Relaxed structures: R3m InSe(0001) on I41/a SrWO4(112)

4 cells of InSe(0001) on 1 of SrWO4(112), with [10-10] along [11-1]; the film is strained by +1.2% and −5.0% in the plane and +1.3% along its normal. The learned potential PET-MAD placed the film on the substrate, for up to three pairs of terminations. DFT then relaxed up to 6 Å on each side of the interface, with the rest of the substrate held and the rest of the film rigid, and the same atoms of each slab alone.

The strained slab of R3m InSe(0001) alone (24 In and 24 Se atoms), relaxed in r2SCAN+rVV10:
48
Lattice="7.0481 0 0 0 7.6455 0 0 0 35.84" pbc="T T F"
Se 1.187 1.598 6.679
Se 4.712 3.509 6.679
Se 1.188 5.42 6.68
Se 4.711 7.331 6.679
In 5.939 1.597 7.99
In 2.416 3.508 7.989
In 5.94 5.42 7.989
In 2.415 7.332 7.99
In 5.941 1.6 10.774
In 2.417 3.511 10.774
In 5.941 5.423 10.774
In 2.417 7.334 10.774
Se 1.188 1.6 12.08
Se 4.712 3.512 12.08
Se 1.188 5.423 12.08
Se 4.712 7.335 12.08
Se 3.523 1.604 15.217
Se 7.047 3.515 15.217
Se 3.523 5.427 15.217
Se 7.047 7.338 15.217
In 1.227 1.603 16.525
In 4.751 3.515 16.525
In 1.227 5.426 16.525
In 4.751 7.338 16.525
In 1.239 1.6 19.31
In 4.763 3.511 19.31
In 1.239 5.423 19.31
In 4.763 7.334 19.31
Se 3.537 1.6 20.62
Se 0.013 3.512 20.62
Se 3.537 5.423 20.62
Se 0.013 7.335 20.62
Se 5.872 1.604 23.757
Se 2.348 3.515 23.757
Se 5.872 5.427 23.757
Se 2.348 7.338 23.757
In 3.576 1.603 25.065
In 0.052 3.515 25.065
In 3.576 5.426 25.065
In 0.052 7.338 25.065
In 3.57 1.602 27.849
In 0.046 3.513 27.849
In 3.57 5.424 27.849
In 0.046 7.336 27.849
Se 5.867 1.603 29.161
Se 2.343 3.515 29.161
Se 5.867 5.426 29.161
Se 2.343 7.337 29.161
